Relaxed crystal structures

AgAlSe2 (I-42d), relaxed in PBE:
{"group": "I-42d", "cell": {"a": 6.03, "c": 11.116}, "sites": [["Ag", "4a", 0, 0, 0], ["Al", "4b", 0, 0, 0.5], ["Se", "8d", 0.2854, 0.25, 0.125]]}

LiAlSe2 (I-42d), relaxed in PBE:
{"group": "I-42d", "cell": {"a": 5.909, "c": 10.863}, "sites": [["Li", "4a", 0, 0, 0], ["Al", "4b", 0, 0, 0.5], ["Se", "8d", 0.272, 0.25, 0.125]]}

KAlSe2 (I-42d), relaxed in PBE:
{"group": "I-42d", "cell": {"a": 7.246, "c": 9.072}, "sites": [["K", "4a", 0, 0, 0], ["Al", "4b", 0, 0, 0.5], ["Se", "8d", 0.344, 0.25, 0.125]]}

Li5AlSe4 (P21/m), relaxed in PBE:
{"group": "P2_1/m", "cell": {"a": 7.252, "b": 8.244, "c": 6.571, "beta": 89.38}, "sites": [["Li", "2a", 0, 0, 0], ["Li", "2e", 0.4573, 0.25, -0.0067], ["Li", "2e", 0.8353, 0.25, 0.6503], ["Li", "4f", 0.6667, 0.0131, 0.3582], ["Al", "2e", 0.1728, 0.25, 0.3705], ["Se", "2e", 0.1734, 0.25, 0.7385], ["Se", "2e", 0.864, 0.25, 0.244], ["Se", "4f", 0.3309, 0.0133, 0.2405]]}
